Relaxed structures from a DFT study of a Ge vacancy near the interface of SiO2 on Si0.75Ge0.25(001) strained to Si

They can include metastable forms and reference structures, such as a clean host or a free molecule. Learned potentials proposed many of the starting structures, and made any amorphous part.

A periodic cell (Ge19H6O69Si113), relaxed in r2SCAN:
207
Lattice="10.8886 0 0 0 10.8886 0 0.5327 0.1803 30.2467" pbc="T T T"
O 8.31 2.735 0.248
O 2.803 8.224 0.154
Si 1.651 7.129 0.607
Si 3.922 9.347 0.627
Si 1.277 1.283 0.699
Si 4.391 4.124 0.66
Si 7.445 7.397 0.749
Si 9.139 9.115 0.743
Si 7.239 1.591 0.771
Si 9.429 3.793 0.85
Si 2.796 5.432 1.844
Si 5.57 8.223 1.922
Si 2.819 0.062 1.973
Si 8.306 5.544 1.96
Si 0.086 8.224 1.972
Si 5.673 2.784 2.068
Si 8.284 10.866 2.084
Si 10.921 2.606 2.168
Si 4.191 6.798 3.242
Si 4.203 1.42 3.326
Si 1.481 4.082 3.3
Si 1.458 9.579 3.34
Si 6.988 4.176 3.393
Si 9.684 6.822 3.367
Si 6.837 9.568 3.388
Si 9.598 1.29 3.513
Si 2.858 8.191 4.637
Si 2.857 2.781 4.694
Ge 0.122 5.421 4.74
Ge 5.517 5.473 4.727
Si 8.276 8.204 4.69
Ge 5.496 0.034 4.775
Si 8.298 2.775 4.764
Ge 0.108 10.839 4.833
Ge 1.502 1.42 6.131
Si 4.171 4.105 6.129
Ge 1.515 6.851 6.101
Ge 6.924 6.862 6.128
Si 4.141 9.515 6.123
Ge 6.913 1.43 6.152
Si 9.646 4.077 6.161
Si 9.584 9.494 6.165
Si 10.997 2.746 7.536
Si 5.526 2.781 7.513
Si 8.283 5.448 7.494
Si 2.848 5.47 7.51
Si 5.526 8.212 7.515
Si 10.976 8.168 7.494
Si 2.827 10.893 7.5
Si 8.269 10.903 7.517
Si 4.167 1.405 8.83
Si 9.626 6.813 8.849
Si 1.446 9.535 8.838
Si 9.615 1.382 8.88
Si 1.496 4.095 8.862
Si 6.922 4.104 8.863
Si 4.175 6.849 8.885
Si 6.9 9.558 8.875
Si 2.862 2.756 10.226
Si 8.267 2.753 10.241
Ge 10.984 5.432 10.229
Si 2.804 8.228 10.228
Si 8.283 8.185 10.198
Ge 5.497 10.938 10.232
Ge 5.547 5.456 10.256
Ge 10.973 10.873 10.254
Ge 1.51 1.387 11.627
Si 9.626 4.077 11.624
Ge 1.475 6.829 11.638
Si 9.603 9.485 11.627
Si 4.104 9.611 11.621
Ge 6.872 1.426 11.668
Si 4.199 4.07 11.652
Ge 6.932 6.87 11.653
Si 5.481 8.288 12.923
Si 8.213 10.83 12.941
Si 11.006 2.736 12.965
Si 8.306 5.44 12.998
Si 2.888 5.462 12.988
Si 10.939 8.139 13.03
Si 5.512 2.781 13.128
Si 2.816 10.936 13.106
Si 9.589 1.321 14.188
Si 1.5 4.106 14.293
Si 4.226 6.906 14.3
Si 6.941 4.179 14.417
Si 9.56 6.814 14.43
Si 1.44 9.472 14.368
Si 6.821 9.556 14.354
Si 4.15 1.421 14.544
Si 10.722 10.677 15.543
Si 8.35 2.703 15.603
Ge 11.036 5.431 15.715
Ge 5.955 5.987 15.72
Si 7.861 7.915 15.704
Si 2.991 3.072 15.812
Si 2.876 8.191 15.758
Ge 5.556 10.925 15.917
O 0.756 0.672 16.568
Si 10.01 3.67 16.927
Si 4.224 4.781 16.96
Si 1.725 6.605 17.043
Si 9.092 9.617 16.98
Si 7.259 1.274 17.083
O 2.236 2.611 17.235
Si 4.438 9.234 17.217
Si 0.721 2.031 17.447
O 2.978 5.67 17.571
O 8.246 10.919 17.552
O 4.876 3.946 18.183
H 9.484 4.117 18.239
O 0.86 7.113 18.331
O 9.934 9.069 18.271
H 3.635 9.938 18.267
O 6.893 2.246 18.362
O 0.345 1.524 18.925
Si 5.862 8.148 18.927
Si 6.229 3.599 18.986
O 7.188 4.92 18.959
O 9.168 6.692 18.996
Si 10.429 7.723 19.032
Si 7.623 6.424 19.461
O 6.208 9.615 19.641
O 4.776 7.411 19.931
Si 10.874 1.259 20.46
O 5.782 3.271 20.493
O 10.894 8.105 20.53
O 4.79 0.824 20.793
O 9.268 1.152 20.764
O 0.619 10.712 20.902
Si 5.68 10.376 20.987
O 7.668 6.407 21.096
O 0.594 2.509 21.249
O 3.231 2.879 21.196
Si 4.747 2.359 21.341
Si 4.5 7.697 21.506
Si 10.852 9.37 21.534
O 1.593 4.878 21.766
O 2.981 7.244 21.807
O 4.784 9.277 21.792
O 9.284 9.652 21.846
O 6.991 10.891 21.77
Si 8.573 0.215 21.906
Si 1.833 3.261 21.938
O 5.491 6.826 22.438
Si 6.973 6.192 22.543
Si 2.317 6.026 22.643
O 5.268 2.508 22.872
O 6.934 4.617 22.93
O 0.738 9.04 22.901
O 8.845 0.886 23.344
O 3.512 5.238 23.397
O 1.794 2.734 23.457
O 7.743 7.01 23.702
Si 6.194 3.462 23.802
O 1.332 6.646 23.761
H 2.187 3.236 24.178
Si 0.678 8.065 24.182
O 7.227 2.523 24.607
O 10.057 7.788 24.619
Si 8.12 1.184 24.748
O 5.301 4.215 24.926
Si 3.953 5.09 24.933
Si 8.616 7.245 25.036
O 7.208 10.787 25.174
O 1.454 8.749 25.404
O 2.734 4.248 25.598
O 4.145 6.541 25.596
O 9.304 1.459 25.809
O 8.738 5.816 25.803
O 7.975 8.372 26.016
O 5.45 8.841 25.979
Si 6.894 9.566 26.198
H 2.907 10.661 26.183
O 0.739 2.726 26.427
Si 4.56 7.671 26.68
Si 2.176 9.48 26.65
Si 10.147 2.256 26.922
Si 2.014 3.598 26.888
O 9.344 3.621 27.289
Si 8.96 5.199 27.281
O 3.231 8.388 27.267
O 3.098 2.644 27.606
O 5.249 4.214 27.681
O 1.07 9.956 27.741
O 6.916 10.219 27.684
O 5.404 6.888 27.831
O 1.619 4.822 27.853
O 5.372 1.5 27.966
O 10.161 6.058 27.978
O 10.361 1.207 28.143
O 7.585 5.374 28.102
Si 4.554 2.86 28.267
Si 6.006 5.484 28.376
Si 6.132 0.281 28.729
Si 0.57 5.568 28.821
Si 11.036 10.764 28.795
O 9.922 9.753 29.41
O 1.363 6.785 29.524
O 5.062 10.253 29.531
H 7.701 7.352 29.558
O 7.196 0.975 29.717
O 4.412 3.136 29.858
O 10.925 4.486 29.885
H 2.319 2.424 29.965
O 5.758 5.388 29.98
O 1.005 0.315 30.09

A periodic cell (Ge19H6O69Si113), relaxed in r2SCAN:
207
Lattice="10.8886 0 0 0 10.8886 0 0.5327 0.1803 30.2467" pbc="T T T"
O 2.814 8.196 0.152
O 8.329 2.709 0.259
Si 4.408 4.109 0.638
Si 1.658 7.101 0.601
Si 3.932 9.322 0.628
Si 1.271 1.306 0.697
Si 9.154 9.111 0.744
Si 7.251 1.57 0.781
Si 7.459 7.386 0.76
Si 9.44 3.779 0.854
Si 2.817 5.413 1.847
Si 5.583 8.209 1.94
Si 2.812 0.045 1.957
Si 8.32 5.531 1.973
Si 0.102 8.207 1.973
Si 5.684 2.773 2.067
Si 8.301 10.852 2.101
Si 0.045 2.61 2.192
Si 4.208 1.403 3.322
Si 1.505 4.075 3.322
Si 4.21 6.778 3.26
Si 1.475 9.56 3.349
Si 7.002 4.158 3.408
Si 9.702 6.81 3.38
Si 6.855 9.553 3.408
Si 9.617 1.278 3.532
Si 2.88 2.765 4.713
Si 2.879 8.177 4.656
Si 8.299 8.191 4.713
Si 8.318 2.762 4.788
Ge 0.146 5.416 4.763
Ge 5.539 5.457 4.754
Ge 5.509 10.914 4.787
Ge 0.132 10.825 4.852
Ge 1.541 6.84 6.132
Si 4.166 9.501 6.147
Ge 1.53 1.403 6.159
Ge 6.933 1.414 6.176
Si 4.194 4.085 6.161
Si 9.673 4.065 6.186
Ge 6.953 6.848 6.158
Si 9.611 9.479 6.192
Si 8.318 5.438 7.53
Si 2.874 5.455 7.546
Si 5.556 8.202 7.547
Si 11.006 8.158 7.531
Si 2.857 10.879 7.535
Si 8.295 10.889 7.547
Si 0.139 2.735 7.568
Si 5.555 2.764 7.55
Si 4.2 1.386 8.876
Si 9.647 1.369 8.912
Si 1.527 4.079 8.91
Si 6.957 4.09 8.898
Si 4.211 6.832 8.921
Si 9.664 6.799 8.895
Si 1.48 9.521 8.88
Si 6.932 9.547 8.917
Si 8.317 8.173 10.244
Si 2.903 2.743 10.28
Si 8.307 2.744 10.28
Ge 5.584 5.437 10.299
Ge 11.022 5.421 10.291
Si 2.846 8.214 10.269
Ge 5.535 10.927 10.29
Ge 11.005 10.865 10.295
Ge 1.551 1.371 11.677
Ge 6.914 1.433 11.722
Si 4.247 4.056 11.715
Si 9.655 4.06 11.686
Ge 1.538 6.81 11.695
Ge 6.969 6.85 11.703
Si 9.638 9.474 11.672
Si 4.148 9.583 11.677
Si 11.052 2.725 13.021
Si 5.519 8.247 12.989
Si 8.25 10.83 12.989
Si 8.332 5.428 13.072
Si 2.968 5.46 13.066
Si 11.002 8.141 13.065
Si 5.569 2.787 13.217
Si 2.846 10.901 13.156
Si 9.635 1.306 14.243
Si 1.55 4.11 14.343
Si 4.244 6.938 14.432
Si 1.532 9.4 14.439
Si 6.846 9.551 14.393
Si 9.642 6.791 14.453
Si 4.205 1.377 14.585
Si 7.001 4.183 14.563
Si 10.827 10.664 15.558
Si 8.438 2.695 15.698
Si 7.995 7.974 15.702
Si 3.048 3.033 15.826
Ge 11.128 5.467 15.782
Ge 6.045 6.103 15.882
Si 3.057 8.318 15.913
Ge 5.603 10.899 15.984
O 0.9 0.713 16.5
Si 10.126 3.676 16.967
Si 4.248 4.734 17.004
Si 9.208 9.614 17.026
Si 7.33 1.221 17.116
Si 1.845 6.68 17.064
O 2.353 2.607 17.29
Si 0.827 2.027 17.442
O 3.031 5.64 17.598
O 8.344 10.892 17.588
Si 4.799 9.468 17.757
O 5.018 3.964 18.194
H 9.647 4.06 18.313
O 9.994 9.019 18.327
O 6.903 2.112 18.428
O 0.999 7.141 18.393
Si 5.908 7.344 18.365
H 3.471 9.583 18.426
O 0.431 1.452 18.887
Si 6.302 3.475 19.048
O 9.335 6.583 18.999
O 5.71 10.224 19.014
O 7.411 4.667 19.08
Si 10.539 7.688 19.081
Si 7.814 6.211 19.449
O 4.912 6.979 19.648
Si 10.891 1.255 20.413
O 5.761 3.174 20.525
O 9.279 1.148 20.641
O 10.931 8.099 20.596
Si 5.535 10.447 20.602
O 0.633 10.728 20.906
O 4.601 0.82 20.986
O 7.808 6.353 21.072
O 0.564 2.54 21.186
O 3.199 2.976 21.238
Si 4.595 7.52 21.159
O 4.856 9.112 21.239
O 6.983 10.753 21.247
Si 4.676 2.373 21.423
O 3.068 7.138 21.539
Si 10.85 9.405 21.553
Si 8.477 0.201 21.7
O 1.528 4.92 21.743
O 9.276 9.686 21.82
Si 1.763 3.309 21.923
O 5.551 6.788 22.237
Si 2.365 6.06 22.523
Si 7.022 6.171 22.482
O 5.222 2.558 22.939
O 6.964 4.605 22.906
O 0.712 9.147 22.949
O 8.503 0.936 23.135
O 3.524 5.263 23.332
O 1.671 2.787 23.443
O 1.459 6.769 23.647
O 7.713 7.018 23.672
Si 6.187 3.511 23.826
H 2.102 3.272 24.154
Si 0.697 8.09 24.163
O 10.085 7.684 24.538
Si 8.063 1.209 24.656
O 7.184 2.567 24.673
O 5.315 4.328 24.918
Si 3.93 5.141 24.883
Si 8.623 7.231 24.99
O 7.21 10.808 25.177
O 4.089 6.594 25.549
O 1.408 8.723 25.45
O 9.377 1.474 25.574
O 2.733 4.269 25.559
O 8.709 5.809 25.772
O 8.033 8.398 25.958
O 5.491 8.829 25.967
H 2.879 10.656 26.147
Si 6.928 9.566 26.184
O 0.766 2.711 26.389
Si 4.573 7.673 26.654
Si 2.176 9.475 26.657
Si 10.149 2.222 26.783
Si 2.04 3.586 26.853
O 9.329 3.574 27.176
Si 8.965 5.158 27.23
O 3.265 8.412 27.265
O 3.132 2.628 27.556
O 5.294 4.167 27.658
O 6.952 10.195 27.682
O 5.417 6.843 27.773
O 1.101 9.946 27.776
O 1.651 4.782 27.855
O 10.188 5.993 27.922
O 10.293 1.134 27.984
O 5.384 1.456 27.967
O 7.614 5.343 28.09
Si 4.579 2.829 28.245
Si 6.029 5.452 28.344
Si 6.157 0.247 28.732
Si 0.582 5.529 28.804
Si 11.008 10.778 28.756
O 9.924 9.758 29.411
O 1.364 6.75 29.52
O 5.095 10.209 29.533
H 7.713 7.33 29.571
O 7.21 0.95 29.727
O 4.434 3.118 29.836
O 10.92 4.459 29.871
O 5.763 5.375 29.948
O 0.935 0.434 30.037
H 2.359 2.467 30.008

A periodic cell (Ge19H6O69Si113, charge +1, net moment 1 μB), relaxed in r2SCAN:
207
Lattice="10.8886 0 0 0 10.8886 0 0.5327 0.1803 30.2467" pbc="T T T"
O 2.82 8.215 0.158
O 8.333 2.723 0.252
Si 4.408 4.115 0.644
Si 1.667 7.119 0.592
Si 3.942 9.339 0.615
Si 1.292 1.265 0.682
Si 7.459 7.381 0.735
Si 9.152 9.103 0.725
Si 7.258 1.579 0.757
Si 9.455 3.783 0.838
Si 2.816 5.423 1.843
Si 5.589 8.211 1.917
Si 2.837 0.053 1.968
Si 8.323 5.533 1.955
Si 0.1 8.216 1.966
Si 5.688 2.774 2.061
Si 8.304 10.853 2.081
Si 0.061 2.597 2.162
Si 4.209 6.791 3.232
Si 4.221 1.41 3.316
Si 1.501 4.074 3.293
Si 1.475 9.569 3.326
Si 7.005 4.165 3.38
Si 9.702 6.813 3.358
Si 6.856 9.557 3.38
Si 9.618 1.284 3.498
Si 2.876 8.182 4.641
Si 2.876 2.771 4.696
Ge 0.141 5.414 4.739
Ge 5.537 5.467 4.725
Si 8.295 8.194 4.693
Si 8.315 2.766 4.765
Ge 0.127 10.829 4.831
Ge 5.515 10.915 4.773
Ge 1.519 1.409 6.125
Ge 6.932 1.419 6.147
Si 4.192 4.097 6.121
Ge 1.533 6.84 6.097
Ge 6.943 6.852 6.125
Si 4.162 9.508 6.117
Si 9.666 4.069 6.155
Si 9.604 9.487 6.16
Si 11.015 2.737 7.542
Si 5.546 2.774 7.518
Si 8.303 5.439 7.5
Si 2.869 5.46 7.516
Si 5.544 8.204 7.521
Si 10.999 8.161 7.5
Si 2.847 10.884 7.507
Si 8.289 10.894 7.524
Si 4.186 1.399 8.829
Si 9.646 6.806 8.848
Si 1.467 9.527 8.84
Si 9.634 1.374 8.882
Si 1.518 4.085 8.861
Si 6.943 4.096 8.864
Si 4.194 6.841 8.886
Si 6.919 9.549 8.875
Si 2.883 2.748 10.239
Ge 11.006 5.426 10.236
Si 2.824 8.219 10.242
Si 8.302 8.176 10.207
Ge 5.516 10.931 10.24
Si 8.286 2.745 10.254
Ge 5.568 5.449 10.266
Ge 10.994 10.866 10.265
Ge 1.531 1.379 11.634
Si 9.647 4.071 11.628
Ge 1.495 6.819 11.645
Si 9.621 9.477 11.631
Si 4.124 9.605 11.627
Ge 6.887 1.421 11.674
Si 4.22 4.064 11.659
Ge 6.952 6.862 11.661
Si 5.502 8.281 12.937
Si 8.228 10.822 12.949
Si 11.027 2.729 12.978
Si 8.329 5.433 13.01
Si 2.909 5.454 13.003
Si 10.958 8.13 13.04
Si 5.531 2.776 13.145
Si 2.837 10.929 13.121
Si 9.603 1.315 14.19
Si 1.52 4.098 14.306
Si 4.245 6.901 14.311
Si 6.962 4.174 14.428
Si 9.582 6.806 14.44
Si 1.463 9.46 14.373
Si 6.841 9.552 14.366
Si 4.17 1.414 14.558
Si 10.744 10.674 15.543
Si 8.374 2.698 15.615
Ge 11.058 5.425 15.73
Ge 5.978 5.985 15.733
Si 7.887 7.914 15.716
Si 3.013 3.068 15.832
Si 2.899 8.188 15.772
Ge 5.577 10.919 15.933
O 0.801 0.697 16.519
Si 10.032 3.665 16.942
Si 4.247 4.779 16.978
Si 9.121 9.618 16.996
Si 7.281 1.271 17.097
Si 1.748 6.603 17.059
Si 4.46 9.229 17.233
O 2.258 2.615 17.255
Si 0.745 2.022 17.45
O 3.002 5.67 17.58
O 8.268 10.915 17.557
O 4.903 3.94 18.192
H 9.503 4.114 18.251
O 0.882 7.11 18.341
O 9.965 9.067 18.278
H 3.648 9.94 18.27
O 6.918 2.246 18.369
O 0.345 1.46 18.898
Si 5.888 8.146 18.944
Si 6.256 3.598 19
O 7.213 4.92 18.957
O 9.192 6.694 19.001
Si 10.454 7.722 19.048
Si 7.648 6.421 19.47
O 6.229 9.618 19.643
O 4.801 7.408 19.941
Si 10.895 1.249 20.451
O 5.813 3.27 20.504
O 10.92 8.108 20.542
O 4.812 0.826 20.794
O 9.292 1.149 20.766
O 0.646 10.715 20.92
Si 5.702 10.378 20.994
O 7.689 6.402 21.101
O 0.624 2.526 21.185
O 3.259 2.887 21.192
Si 4.77 2.359 21.347
Si 4.524 7.698 21.517
Si 10.877 9.372 21.55
O 1.617 4.888 21.743
O 3.003 7.251 21.813
O 4.811 9.277 21.798
O 7.015 10.893 21.773
Si 8.597 0.216 21.911
Si 1.849 3.27 21.909
O 9.307 9.653 21.855
O 5.513 6.822 22.446
Si 6.993 6.186 22.55
Si 2.335 6.026 22.636
O 5.287 2.505 22.879
O 6.957 4.611 22.936
O 0.759 9.038 22.916
O 8.865 0.892 23.347
O 1.774 2.737 23.426
O 3.528 5.231 23.388
O 7.767 7.007 23.704
Si 6.213 3.459 23.808
O 1.349 6.635 23.758
H 2.184 3.223 24.148
Si 0.701 8.053 24.189
O 7.242 2.518 24.62
O 10.082 7.777 24.634
Si 8.133 1.178 24.749
O 5.32 4.217 24.929
Si 3.966 5.082 24.924
Si 8.638 7.236 25.039
O 7.223 10.777 25.167
O 1.481 8.73 25.414
O 2.75 4.23 25.585
O 4.146 6.53 25.6
O 9.312 1.442 25.822
O 8.752 5.805 25.805
O 7.995 8.362 26.02
O 5.469 8.828 25.969
Si 6.911 9.553 26.187
H 2.924 10.657 26.182
O 0.754 2.71 26.418
Si 4.577 7.662 26.673
Si 2.201 9.472 26.651
Si 10.163 2.245 26.919
Si 2.028 3.585 26.872
O 9.368 3.613 27.297
Si 8.975 5.187 27.279
O 3.259 8.388 27.278
O 3.109 2.634 27.603
O 5.263 4.205 27.681
O 1.098 9.946 27.749
O 6.93 10.207 27.677
O 1.633 4.809 27.84
O 5.425 6.881 27.826
O 5.388 1.494 27.965
O 10.171 6.051 27.984
O 7.603 5.357 28.108
O 10.386 1.204 28.151
Si 4.565 2.852 28.257
Si 6.023 5.476 28.365
Si 6.149 0.271 28.715
Si 0.588 5.558 28.806
Si 11.052 10.754 28.788
O 9.933 9.74 29.399
O 1.385 6.773 29.515
H 7.71 7.336 29.547
O 5.08 10.248 29.53
O 7.215 0.961 29.711
H 2.33 2.397 29.938
O 4.42 3.126 29.854
O 10.954 4.48 29.885
O 5.772 5.383 29.975
O 1.004 0.291 30.106

A periodic cell (Ge19H6O69Si113, charge +2), relaxed in r2SCAN:
207
Lattice="10.8886 0 0 0 10.8886 0 0.5327 0.1803 30.2467" pbc="T T T"
O 2.819 8.215 0.16
O 8.338 2.719 0.253
Si 4.407 4.111 0.626
Si 1.665 7.116 0.576
Si 3.942 9.339 0.601
Si 1.287 1.257 0.665
Si 7.258 1.575 0.74
Si 7.453 7.372 0.719
Si 9.146 9.098 0.706
Si 9.461 3.781 0.824
Si 2.817 5.421 1.84
Si 8.321 5.529 1.949
Si 5.589 8.207 1.91
Si 2.835 0.052 1.961
Si 0.094 8.215 1.959
Si 5.686 2.77 2.053
Si 8.305 10.847 2.075
Si 0.069 2.595 2.154
Si 4.207 6.79 3.22
Si 4.22 1.408 3.305
Si 1.503 4.073 3.285
Si 9.7 6.811 3.347
Si 1.474 9.566 3.312
Si 7.002 4.161 3.367
Si 6.856 9.554 3.369
Si 9.619 1.285 3.481
Si 2.875 8.18 4.641
Si 2.876 2.767 4.696
Ge 0.142 5.413 4.735
Ge 5.537 5.468 4.721
Si 8.294 8.191 4.693
Si 8.314 2.765 4.764
Ge 0.126 10.827 4.826
Ge 5.516 10.914 4.768
Ge 1.516 1.405 6.118
Ge 6.931 1.414 6.14
Si 4.194 4.097 6.112
Si 9.667 4.068 6.147
Ge 1.532 6.837 6.091
Ge 6.941 6.849 6.119
Si 4.163 9.508 6.109
Si 9.605 9.486 6.153
Si 11.014 2.735 7.545
Si 5.547 2.774 7.52
Si 8.304 5.437 7.503
Si 2.87 5.457 7.519
Si 5.542 8.203 7.523
Si 11.001 8.16 7.504
Si 2.848 10.881 7.51
Si 8.289 10.893 7.527
Si 4.184 1.4 8.825
Si 9.645 6.806 8.845
Si 1.468 9.525 8.84
Si 9.634 1.373 8.881
Si 1.519 4.083 8.859
Si 6.943 4.094 8.862
Si 4.193 6.84 8.883
Si 6.918 9.547 8.872
Ge 11.008 5.426 10.242
Si 8.3 8.174 10.214
Ge 5.516 10.931 10.246
Si 2.884 2.747 10.25
Si 8.285 2.743 10.263
Ge 5.569 5.449 10.274
Si 2.825 8.217 10.253
Ge 10.995 10.865 10.274
Ge 1.533 1.376 11.638
Si 9.649 4.071 11.629
Ge 1.495 6.817 11.65
Si 9.621 9.475 11.633
Si 4.125 9.605 11.631
Ge 6.882 1.422 11.677
Si 4.222 4.066 11.663
Ge 6.953 6.861 11.665
Si 11.029 2.728 12.988
Si 8.331 5.431 13.02
Si 2.909 5.452 13.018
Si 5.503 8.281 12.951
Si 8.224 10.82 12.956
Si 10.958 8.128 13.051
Si 2.839 10.928 13.135
Si 5.531 2.777 13.16
Si 9.598 1.317 14.189
Si 1.52 4.096 14.316
Si 4.244 6.901 14.32
Si 6.965 4.176 14.437
Si 9.584 6.805 14.448
Si 1.467 9.455 14.379
Si 6.841 9.554 14.375
Si 4.172 1.414 14.569
Si 10.746 10.678 15.545
Si 8.38 2.698 15.628
Ge 11.062 5.424 15.746
Ge 5.982 5.988 15.745
Si 7.893 7.917 15.726
Si 3.015 3.071 15.85
Si 2.903 8.19 15.787
Ge 5.578 10.919 15.949
O 0.816 0.726 16.479
Si 10.033 3.668 16.959
Si 4.252 4.781 16.995
Si 9.13 9.622 17.012
Si 7.285 1.274 17.112
Si 1.752 6.606 17.076
Si 4.466 9.226 17.248
O 2.261 2.623 17.27
Si 0.748 2.02 17.455
O 3.009 5.674 17.59
O 8.271 10.916 17.563
O 4.912 3.935 18.197
H 9.499 4.118 18.264
O 9.977 9.07 18.284
H 3.643 9.946 18.27
O 6.928 2.251 18.378
O 0.886 7.111 18.353
O 11.22 1.414 18.877
Si 6.265 3.602 19.013
O 7.217 4.926 18.954
O 9.195 6.7 19.004
Si 5.896 8.151 18.964
Si 10.459 7.725 19.065
Si 7.653 6.423 19.479
O 6.228 9.63 19.646
O 4.806 7.413 19.952
Si 10.897 1.248 20.444
O 5.822 3.274 20.513
O 10.925 8.114 20.554
O 4.81 0.833 20.796
O 9.297 1.157 20.766
O 0.652 10.722 20.932
Si 5.704 10.389 21.002
O 0.637 2.546 21.129
O 7.69 6.401 21.105
O 3.266 2.903 21.186
Si 4.771 2.365 21.353
Si 4.527 7.705 21.531
Si 10.88 9.38 21.563
O 1.619 4.904 21.725
O 3.005 7.264 21.821
O 4.82 9.283 21.806
O 7.018 10.908 21.772
Si 8.6 0.226 21.914
Si 1.846 3.285 21.885
O 9.309 9.661 21.857
O 5.516 6.824 22.455
Si 2.334 6.033 22.632
Si 6.995 6.185 22.556
O 5.283 2.509 22.886
O 6.961 4.611 22.94
O 0.759 9.046 22.928
O 8.868 0.901 23.35
O 1.744 2.743 23.397
O 3.523 5.23 23.382
O 7.776 7.008 23.703
Si 6.213 3.461 23.812
O 1.347 6.636 23.757
H 2.167 3.211 24.123
Si 0.703 8.053 24.195
O 7.236 2.518 24.629
O 10.086 7.78 24.648
Si 8.128 1.177 24.75
O 5.321 4.226 24.93
Si 3.96 5.081 24.917
Si 8.641 7.235 25.039
O 7.219 10.771 25.158
O 1.487 8.727 25.42
O 2.75 4.216 25.573
O 4.129 6.527 25.603
O 9.298 1.433 25.835
O 8.753 5.801 25.803
O 7.991 8.355 26.023
O 5.464 8.823 25.959
Si 6.907 9.547 26.175
H 2.927 10.662 26.185
O 0.748 2.7 26.408
Si 4.572 7.661 26.666
Si 2.207 9.474 26.65
Si 10.159 2.242 26.917
Si 2.022 3.578 26.856
O 9.373 3.612 27.305
Si 8.972 5.184 27.275
O 3.264 8.393 27.286
O 3.097 2.631 27.604
O 5.253 4.204 27.679
O 6.925 10.202 27.668
O 1.623 4.806 27.822
O 5.423 6.881 27.822
O 1.106 9.948 27.755
O 5.384 1.495 27.96
O 10.16 6.053 27.993
O 7.599 5.351 28.107
O 10.389 1.208 28.158
Si 4.556 2.85 28.247
Si 6.019 5.475 28.353
Si 6.147 0.27 28.698
Si 0.586 5.556 28.79
Si 11.049 10.752 28.781
O 9.925 9.735 29.387
O 1.388 6.769 29.505
H 7.703 7.325 29.534
O 5.079 10.252 29.525
O 7.213 0.956 29.703
H 2.322 2.378 29.912
O 4.412 3.121 29.85
O 10.965 4.482 29.885
O 5.769 5.382 29.968
O 0.984 0.277 30.12
